Relaxed structures: P63/mmc Ta4AlC3(0001) on Pcca BiGaO3(001)

10 cells of Ta4AlC3(0001) on 3 of BiGaO3(001), with [1-100] along [100]; the film is strained by +0.2% and −1.0% in the plane and +0.6% along its normal. The learned potential PET-MAD placed the film on the substrate, for up to three pairs of terminations. DFT then relaxed up to 6 Å on each side of the interface, with the rest of the substrate held and the rest of the film rigid, and the same atoms of each slab alone.

The interface (10 Al, 24 Bi, 30 C, 24 Ga, 72 O and 40 Ta atoms), relaxed in r2SCAN+rVV10:
200
Lattice="0 5.4134 0 -15.4294 0 0 0 0 44.8" pbc="T T F"
O -12.032 3.028 6.963
O -6.889 3.028 6.963
O -1.746 3.028 6.963
Bi -10.56 4.145 7.973
Bi -5.417 4.145 7.973
Bi -0.274 4.145 7.973
Ga -12.72 2.04 8.304
Ga -7.577 2.04 8.304
Ga -2.434 2.04 8.304
O -14.514 2.176 8.62
O -9.371 2.176 8.62
O -4.228 2.176 8.62
O -11.798 0.543 8.892
O -6.655 0.543 8.892
O -1.512 0.543 8.892
O -11.81 3.261 9.588
O -6.667 3.261 9.588
O -1.524 3.261 9.588
O -14.548 4.848 10.084
O -9.405 4.848 10.084
O -4.262 4.848 10.084
Bi -10.368 1.34 10.391
Bi -5.225 1.34 10.391
Bi -0.081 1.34 10.391
Ga -12.977 4.161 10.733
Ga -7.834 4.161 10.733
Ga -2.691 4.161 10.733
O -13.55 2.678 11.747
O -8.406 2.678 11.747
O -3.263 2.678 11.747
O -12.117 5.403 11.806
O -6.973 5.403 11.806
O -1.83 5.403 11.806
Ga -12.858 1.353 12.859
Ga -7.715 1.353 12.859
Ga -2.572 1.353 12.859
Bi -10.286 4.06 13.125
Bi -5.143 4.06 13.125
Bi 0 4.06 13.125
O -14.242 0.512 13.746
O -9.099 0.512 13.746
O -3.956 0.512 13.746
O -11.473 2.194 13.746
O -6.33 2.194 13.746
O -1.187 2.194 13.746
O -14.242 3.219 14.753
O -9.099 3.219 14.753
O -3.956 3.219 14.753
O -11.473 4.901 14.753
O -6.33 4.901 14.753
O -1.187 4.901 14.753
Bi -10.286 1.353 15.375
Bi -5.143 1.353 15.375
Bi 0 1.353 15.375
Ga -12.858 4.06 15.64
Ga -7.715 4.06 15.64
Ga -2.572 4.06 15.64
O -13.576 0 16.719
O -8.432 0 16.719
O -3.289 0 16.719
O -12.14 2.707 16.719
O -6.997 2.707 16.719
O -1.854 2.707 16.719
Ga -12.858 1.353 17.798
Ga -7.715 1.353 17.798
Ga -2.572 1.353 17.798
Bi -10.286 4.06 18.064
Bi -5.143 4.06 18.064
Bi 0 4.06 18.064
O -11.473 0.512 18.685
O -6.33 0.512 18.685
O -1.187 0.512 18.685
O -14.242 2.194 18.685
O -9.099 2.194 18.685
O -3.956 2.194 18.685
O -11.473 3.219 19.692
O -6.33 3.219 19.692
O -1.187 3.219 19.692
O -14.242 4.901 19.692
O -9.099 4.901 19.692
O -3.956 4.901 19.692
Bi -10.286 1.353 20.314
Bi -5.143 1.353 20.314
Bi 0 1.353 20.314
Ga -12.858 4.06 20.579
Ga -7.715 4.06 20.579
Ga -2.572 4.06 20.579
O -12.136 0.032 21.635
O -6.915 0.01 21.609
O -1.809 0.04 21.606
O -8.351 2.732 21.705
O -3.211 2.722 21.712
O -13.484 2.757 21.755
Ga -7.852 1.207 22.684
Ga -2.664 1.237 22.747
Ga -12.955 1.253 22.751
Bi -5.319 3.853 22.937
O -9.482 0.422 22.986
Bi -10.421 3.902 22.968
Bi -0.114 3.992 22.997
O -4.287 0.423 23.208
O -14.604 0.536 23.239
O -6.778 2.055 23.981
O -1.693 2.252 24.016
O -11.942 2.022 24.126
O -6.646 4.729 24.425
O -1.576 4.924 24.353
O -11.763 4.738 24.535
O -9.291 3.13 24.6
O -4.231 3.127 24.66
O -14.449 3.211 24.746
Bi -5.258 0.997 25.14
Bi -0.192 1.218 25.208
Bi -10.333 1.009 25.322
Ga -2.527 3.598 25.336
Ga -12.649 3.33 25.409
Ga -7.596 3.357 25.358
O -3.153 1.371 26.762
O -7.762 0.442 26.871
O -13.887 0.454 26.858
Ta -7.685 2.293 27.976
Ta -4.586 2.319 28.035
Ta -1.647 2.318 27.953
Ta -10.862 2.354 28.044
Ta -12.373 5.012 28.009
Ta -9.261 5.003 28.034
Ta -6.231 4.998 28.031
Ta -3.121 5.051 27.988
Ta -13.936 2.262 28.05
Ta -15.416 4.969 28.064
C -12.357 1.391 29.195
C -9.289 1.396 29.172
C -6.171 1.387 29.191
C -0.051 1.383 29.196
C -13.901 4.112 29.226
C -7.742 4.106 29.207
C -4.624 4.099 29.226
C -1.596 4.084 29.196
C -3.113 1.394 29.308
C -10.829 4.109 29.264
Ta -13.895 0.489 30.496
Ta -10.831 0.478 30.488
Ta -7.745 0.488 30.498
Ta -4.673 0.477 30.497
Ta -1.548 0.475 30.487
Ta -12.375 3.202 30.49
Ta -9.275 3.192 30.481
Ta -6.207 3.196 30.493
Ta -3.099 3.214 30.514
Ta -0.033 3.181 30.498
C -13.915 2.284 31.846
C -10.825 2.287 31.838
C -7.735 2.285 31.842
C -4.655 2.288 31.839
C -1.565 2.285 31.841
C -12.368 4.995 31.844
C -9.279 4.997 31.836
C -6.198 4.992 31.84
C -3.109 4.997 31.846
C -0.023 4.99 31.834
Ta -12.366 1.379 33.163
Ta -9.281 1.379 33.163
Ta -6.195 1.379 33.163
Ta -3.109 1.379 33.163
Ta -0.023 1.379 33.163
Ta -13.909 4.086 33.163
Ta -10.824 4.086 33.163
Ta -7.738 4.086 33.163
Ta -4.652 4.086 33.163
Ta -1.566 4.086 33.163
C -13.91 0.472 34.454
C -10.824 0.472 34.454
C -7.739 0.472 34.454
C -4.653 0.472 34.454
C -1.567 0.472 34.454
C -12.367 3.178 34.454
C -9.281 3.178 34.454
C -6.196 3.178 34.454
C -3.11 3.178 34.454
C -0.024 3.178 34.454
Ta -13.912 2.268 35.655
Ta -10.826 2.268 35.655
Ta -7.74 2.268 35.655
Ta -4.654 2.268 35.655
Ta -1.568 2.268 35.655
Ta -12.369 4.974 35.655
Ta -9.283 4.974 35.655
Ta -6.197 4.974 35.655
Ta -3.111 4.974 35.655
Ta -0.026 4.974 35.655
Al -12.366 1.37 37.855
Al -9.28 1.37 37.855
Al -6.194 1.37 37.855
Al -3.108 1.37 37.855
Al -0.022 1.37 37.855
Al -13.908 4.077 37.855
Al -10.823 4.077 37.855
Al -7.737 4.077 37.855
Al -4.651 4.077 37.855
Al -1.565 4.077 37.855

The strained slab of P63/mmc Ta4AlC3(0001) alone (10 Al, 30 C and 40 Ta atoms), relaxed in r2SCAN+rVV10:
80
Lattice="0 5.4134 0 -15.4294 0 0 0 0 23.04" pbc="T T F"
Ta -13.437 1.973 6.621
Ta -10.351 1.973 6.621
Ta -7.265 1.973 6.621
Ta -4.179 1.973 6.621
Ta -1.093 1.973 6.621
Ta -14.98 4.68 6.621
Ta -11.894 4.68 6.621
Ta -8.808 4.68 6.621
Ta -5.722 4.68 6.621
Ta -2.636 4.68 6.621
C -14.98 1.069 7.782
C -11.894 1.069 7.782
C -8.808 1.069 7.782
C -5.722 1.069 7.782
C -2.636 1.069 7.782
C -13.437 3.776 7.782
C -10.351 3.776 7.782
C -7.265 3.776 7.782
C -4.179 3.776 7.782
C -1.093 3.776 7.782
Ta -13.437 0.164 9.086
Ta -10.351 0.164 9.086
Ta -7.265 0.164 9.086
Ta -4.179 0.164 9.086
Ta -1.093 0.164 9.086
Ta -14.979 2.87 9.086
Ta -11.894 2.87 9.086
Ta -8.808 2.87 9.086
Ta -5.722 2.87 9.086
Ta -2.636 2.87 9.086
C -13.436 1.964 10.43
C -10.351 1.964 10.43
C -7.265 1.964 10.43
C -4.179 1.964 10.43
C -1.093 1.964 10.43
C -14.979 4.671 10.43
C -11.894 4.671 10.43
C -8.808 4.671 10.43
C -5.722 4.671 10.43
C -2.636 4.671 10.43
Ta -14.979 1.059 11.751
Ta -11.893 1.059 11.751
Ta -8.807 1.059 11.751
Ta -5.721 1.059 11.751
Ta -2.635 1.059 11.751
Ta -13.436 3.766 11.751
Ta -10.35 3.766 11.751
Ta -7.264 3.766 11.751
Ta -4.178 3.766 11.751
Ta -1.092 3.766 11.751
C -13.437 0.151 13.041
C -10.351 0.151 13.041
C -7.265 0.151 13.041
C -4.179 0.151 13.041
C -1.093 0.151 13.041
C -14.98 2.858 13.041
C -11.894 2.858 13.041
C -8.808 2.858 13.041
C -5.722 2.858 13.041
C -2.636 2.858 13.041
Ta -13.438 1.948 14.242
Ta -10.352 1.948 14.242
Ta -7.267 1.948 14.242
Ta -4.181 1.948 14.242
Ta -1.095 1.948 14.242
Ta -14.981 4.654 14.242
Ta -11.896 4.654 14.242
Ta -8.81 4.654 14.242
Ta -5.724 4.654 14.242
Ta -2.638 4.654 14.242
Al -14.978 1.05 16.442
Al -11.892 1.05 16.442
Al -8.806 1.05 16.442
Al -5.72 1.05 16.442
Al -2.634 1.05 16.442
Al -13.435 3.756 16.442
Al -10.349 3.756 16.442
Al -7.263 3.756 16.442
Al -4.177 3.756 16.442
Al -1.091 3.756 16.442

The interface (10 Al, 24 Bi, 30 C, 24 Ga, 72 O and 40 Ta atoms), relaxed in r2SCAN+rVV10:
200
Lattice="0 5.4134 0 -15.4294 0 0 0 0 44.8" pbc="T T F"
O -12.032 3.028 6.953
O -6.889 3.028 6.953
O -1.746 3.028 6.953
Bi -10.56 4.145 7.963
Bi -5.417 4.145 7.963
Bi -0.274 4.145 7.963
Ga -12.72 2.04 8.294
Ga -7.577 2.04 8.294
Ga -2.434 2.04 8.294
O -14.514 2.176 8.611
O -9.371 2.176 8.611
O -4.228 2.176 8.611
O -11.798 0.543 8.883
O -6.655 0.543 8.883
O -1.512 0.543 8.883
O -11.81 3.261 9.579
O -6.667 3.261 9.579
O -1.524 3.261 9.579
O -14.548 4.848 10.074
O -9.405 4.848 10.074
O -4.262 4.848 10.074
Bi -10.368 1.34 10.381
Bi -5.225 1.34 10.381
Bi -0.081 1.34 10.381
Ga -12.977 4.161 10.724
Ga -7.834 4.161 10.724
Ga -2.691 4.161 10.724
O -13.55 2.678 11.738
O -8.406 2.678 11.738
O -3.263 2.678 11.738
O -12.117 5.403 11.797
O -6.973 5.403 11.797
O -1.83 5.403 11.797
Ga -12.858 1.353 12.85
Ga -7.715 1.353 12.85
Ga -2.572 1.353 12.85
Bi -10.286 4.06 13.115
Bi -5.143 4.06 13.115
Bi 0 4.06 13.115
O -14.242 0.512 13.736
O -9.099 0.512 13.736
O -3.956 0.512 13.736
O -11.473 2.194 13.736
O -6.33 2.194 13.736
O -1.187 2.194 13.736
O -14.242 3.219 14.744
O -9.099 3.219 14.744
O -3.956 3.219 14.744
O -11.473 4.901 14.744
O -6.33 4.901 14.744
O -1.187 4.901 14.744
Bi -10.286 1.353 15.365
Bi -5.143 1.353 15.365
Bi 0 1.353 15.365
Ga -12.858 4.06 15.63
Ga -7.715 4.06 15.63
Ga -2.572 4.06 15.63
O -13.576 0 16.71
O -8.432 0 16.71
O -3.289 0 16.71
O -12.14 2.707 16.71
O -6.997 2.707 16.71
O -1.854 2.707 16.71
Ga -12.858 1.353 17.789
Ga -7.715 1.353 17.789
Ga -2.572 1.353 17.789
Bi -10.286 4.06 18.054
Bi -5.143 4.06 18.054
Bi 0 4.06 18.054
O -11.473 0.512 18.675
O -6.33 0.512 18.675
O -1.187 0.512 18.675
O -14.242 2.194 18.675
O -9.099 2.194 18.675
O -3.956 2.194 18.675
O -11.473 3.219 19.683
O -6.33 3.219 19.683
O -1.187 3.219 19.683
O -14.242 4.901 19.683
O -9.099 4.901 19.683
O -3.956 4.901 19.683
Bi -10.286 1.353 20.304
Bi -5.143 1.353 20.304
Bi 0 1.353 20.304
Ga -12.858 4.06 20.569
Ga -7.715 4.06 20.569
Ga -2.572 4.06 20.569
O -13.572 2.696 21.644
O -8.427 2.685 21.605
O -3.281 2.683 21.611
O -7.001 5.412 21.637
O -12.156 5.408 21.668
O -1.879 5.386 21.68
Ga -7.735 1.348 22.692
Ga -12.863 1.351 22.749
Ga -2.58 1.356 22.703
Bi -5.123 4.11 22.941
Bi -10.321 4.038 23.052
Bi -0.048 4.012 23.053
O -6.353 2.242 23.545
O -14.324 0.525 23.555
O -9.149 0.55 23.558
O -3.98 0.563 23.609
O -1.252 2.18 23.647
O -11.514 2.198 23.689
O -6.37 4.944 24.462
O -14.19 3.139 24.582
O -3.998 3.272 24.622
O -11.523 4.905 24.599
O -9.014 3.25 24.655
O -1.241 4.824 24.727
Bi -5.242 1.394 25.127
Bi -15.386 1.316 25.22
Bi -10.202 1.331 25.243
Ga -12.818 3.961 25.594
Ga -7.592 4.063 25.595
Ga -2.625 3.993 25.666
O -13.762 0.083 26.329
O -8.124 0.348 26.329
O -3.178 0.358 26.752
Al -12.342 2.973 27.909
Al -6.489 3.143 27.914
Al -10.913 0.035 28.108
Al -13.898 0.247 28.051
Al -4.502 0.246 28.076
Al -1.858 0.258 28.08
Al -7.912 0.422 28.051
Al -0.223 2.947 28.102
Al -3.077 3.006 28.058
Al -9.436 3.144 28.084
Ta -14.013 2.067 30.206
Ta -10.932 2.07 30.219
Ta -7.849 2.106 30.225
Ta -4.76 2.08 30.182
Ta -6.292 4.796 30.19
Ta -0.142 4.769 30.209
Ta -1.68 2.051 30.267
Ta -12.47 4.76 30.253
Ta -9.375 4.799 30.297
Ta -3.204 4.76 30.3
C -12.472 1.164 31.439
C -6.294 1.179 31.422
C -0.119 1.159 31.441
C -14.031 3.87 31.439
C -4.774 3.868 31.435
C -9.387 1.192 31.454
C -3.234 1.175 31.459
C -10.923 3.867 31.464
C -7.818 3.888 31.453
C -1.653 3.857 31.468
Ta -14.017 0.262 32.72
Ta -10.931 0.265 32.737
Ta -7.834 0.269 32.726
Ta -4.763 0.269 32.721
Ta -1.666 0.256 32.737
Ta -12.473 2.963 32.721
Ta -9.384 2.964 32.732
Ta -6.297 2.975 32.711
Ta -3.221 2.96 32.733
Ta -0.123 2.963 32.724
C -14.015 2.062 34.057
C -10.929 2.062 34.057
C -7.843 2.062 34.057
C -4.757 2.062 34.057
C -1.671 2.062 34.057
C -12.472 4.768 34.057
C -9.386 4.768 34.057
C -6.3 4.768 34.057
C -3.214 4.768 34.057
C -0.128 4.768 34.057
Ta -12.47 1.155 35.387
Ta -9.384 1.155 35.387
Ta -6.298 1.155 35.387
Ta -3.212 1.155 35.387
Ta -0.126 1.155 35.387
Ta -14.013 3.862 35.387
Ta -10.927 3.862 35.387
Ta -7.841 3.862 35.387
Ta -4.755 3.862 35.387
Ta -1.669 3.862 35.387
C -14.014 0.251 36.674
C -10.928 0.251 36.674
C -7.843 0.251 36.674
C -4.757 0.251 36.674
C -1.671 0.251 36.674
C -12.471 2.958 36.674
C -9.385 2.958 36.674
C -6.3 2.958 36.674
C -3.214 2.958 36.674
C -0.128 2.958 36.674
Ta -14.016 2.054 37.882
Ta -10.93 2.054 37.882
Ta -7.844 2.054 37.882
Ta -4.758 2.054 37.882
Ta -1.672 2.054 37.882
Ta -12.473 4.761 37.882
Ta -9.387 4.761 37.882
Ta -6.301 4.761 37.882
Ta -3.215 4.761 37.882
Ta -0.129 4.761 37.882

The strained slab of P63/mmc Ta4AlC3(0001) alone (10 Al, 30 C and 40 Ta atoms), relaxed in r2SCAN+rVV10:
80
Lattice="0 5.4134 0 -15.4294 0 0 0 0 23.04" pbc="T T F"
Al -14.048 0.262 6.547
Al -10.964 0.264 6.547
Al -7.877 0.265 6.547
Al -4.791 0.262 6.547
Al -1.706 0.263 6.547
Al -12.506 2.968 6.547
Al -9.42 2.968 6.548
Al -6.334 2.968 6.547
Al -3.248 2.969 6.547
Al -0.162 2.97 6.547
Ta -14.049 2.059 8.797
Ta -10.963 2.059 8.797
Ta -7.877 2.059 8.797
Ta -4.791 2.059 8.797
Ta -1.705 2.059 8.797
Ta -12.506 4.766 8.797
Ta -9.42 4.766 8.796
Ta -6.334 4.766 8.796
Ta -3.248 4.766 8.796
Ta -0.162 4.766 8.796
C -12.506 1.154 10.004
C -9.42 1.154 10.004
C -6.334 1.154 10.004
C -3.248 1.154 10.004
C -0.162 1.154 10.004
C -14.049 3.861 10.004
C -10.963 3.861 10.004
C -7.877 3.861 10.003
C -4.791 3.861 10.003
C -1.705 3.861 10.004
Ta -14.049 0.244 11.285
Ta -10.963 0.244 11.285
Ta -7.877 0.244 11.285
Ta -4.791 0.244 11.285
Ta -1.705 0.244 11.285
Ta -12.506 2.951 11.285
Ta -9.42 2.951 11.285
Ta -6.334 2.951 11.285
Ta -3.248 2.951 11.285
Ta -0.162 2.951 11.285
C -14.049 2.047 12.616
C -10.963 2.047 12.616
C -7.877 2.047 12.616
C -4.791 2.047 12.616
C -1.705 2.047 12.616
C -12.506 4.753 12.616
C -9.42 4.753 12.616
C -6.334 4.753 12.616
C -3.248 4.753 12.616
C -0.162 4.753 12.616
Ta -12.504 1.14 13.946
Ta -9.418 1.14 13.946
Ta -6.332 1.14 13.946
Ta -3.246 1.14 13.946
Ta -0.16 1.14 13.946
Ta -14.047 3.847 13.946
Ta -10.961 3.847 13.946
Ta -7.875 3.847 13.946
Ta -4.789 3.847 13.946
Ta -1.703 3.847 13.946
C -14.048 0.236 15.233
C -10.962 0.236 15.233
C -7.876 0.236 15.233
C -4.79 0.236 15.233
C -1.705 0.236 15.233
C -12.505 2.943 15.233
C -9.419 2.943 15.233
C -6.333 2.943 15.233
C -3.248 2.943 15.233
C -0.162 2.943 15.233
Ta -14.049 2.039 16.441
Ta -10.964 2.039 16.441
Ta -7.878 2.039 16.441
Ta -4.792 2.039 16.441
Ta -1.706 2.039 16.441
Ta -12.506 4.745 16.441
Ta -9.421 4.745 16.441
Ta -6.335 4.745 16.441
Ta -3.249 4.745 16.441
Ta -0.163 4.745 16.441
